Relaxed crystal structures

SrPd5Ge2 (Immm), relaxed in r2SCAN:
{"group": "Immm", "cell": {"a": 3.985, "b": 7.176, "c": 10.012}, "sites": [["Sr", "2a", 0, 0, 0], ["Pd", "2d", 0.5, 0, 0.5], ["Pd", "8l", 0, 0.1927, 0.3489], ["Ge", "4j", 0.5, 0, 0.2574]]}

La2Pd15Ag2 (R-3m), relaxed in r2SCAN:
{"group": "R-3m", "cell": {"a": 9.153, "c": 13.63}, "sites": [["La", "6c", 0, 0, 0.3416], ["Pd", "9d", 0.5, 0, 0.5], ["Pd", "18f", 0.307, 0, 0], ["Pd", "18h", 0.1648, 0.8352, 0.4891], ["Ag", "6c", 0, 0, 0.0978]]}

Ag3Au4 (Immm), relaxed in r2SCAN:
{"group": "Immm", "cell": {"a": 2.885, "b": 4.157, "c": 20.311}, "sites": [["Ag", "2a", 0, 0, 0], ["Ag", "4i", 0, 0, 0.1428], ["Au", "4i", 0, 0, 0.2863], ["Au", "4i", 0, 0, 0.4288]]}

La2Pd15In2 (R-3m), relaxed in r2SCAN:
{"group": "R-3m", "cell": {"a": 9.149, "c": 13.912}, "sites": [["La", "6c", 0, 0, 0.3506], ["Pd", "9d", 0.5, 0, 0.5], ["Pd", "18f", 0.3013, 0, 0], ["Pd", "18h", 0.1652, 0.8348, 0.4843], ["In", "6c", 0, 0, 0.102]]}

La2Pd15Cd2 (R-3m), relaxed in r2SCAN:
{"group": "R-3m", "cell": {"a": 9.143, "c": 13.831}, "sites": [["La", "6c", 0, 0, 0.3475], ["Pd", "9d", 0.5, 0, 0.5], ["Pd", "18f", 0.3045, 0, 0], ["Pd", "18h", 0.165, 0.835, 0.4866], ["Cd", "6c", 0, 0, 0.0986]]}
